Relaxed structures from a DFT study of gaseous WOBr3; name: tribromooxotungsten

They can include metastable forms and fragments. An ion may have rearranged or come apart. Learned potentials proposed many of the starting structures.

The neutral form of WOBr3 (3 Br, 1 O and 1 W atoms, doublet), relaxed in ωB97X-D3(BJ):
5
pbc="F F F"
W 0.105 -0.189 0.022
O 0.327 -1.677 -0.705
Br -2.256 0.156 0.258
Br 0.53 1.492 -1.633
Br 1.293 0.217 2.057

The cation of WOBr3 (3 Br, 1 O and 1 W atoms, charge +1, singlet), relaxed in ωB97X-D3(BJ):
5
pbc="F F F"
W 0.018 -0.081 -0.031
O 0.358 -1.595 -0.605
Br -2.271 0.034 0.324
Br 0.701 1.447 -1.637
Br 1.194 0.195 1.949

The anion of WOBr3 (3 Br, 1 O and 1 W atoms, charge -1, triplet), relaxed in ωB97X-D3(BJ):
5
pbc="F F F"
W 0.053 -0.253 -0.094
O 0.385 -1.81 -0.681
Br -2.356 0.158 0.407
Br 0.68 1.588 -1.657
Br 1.239 0.316 2.025
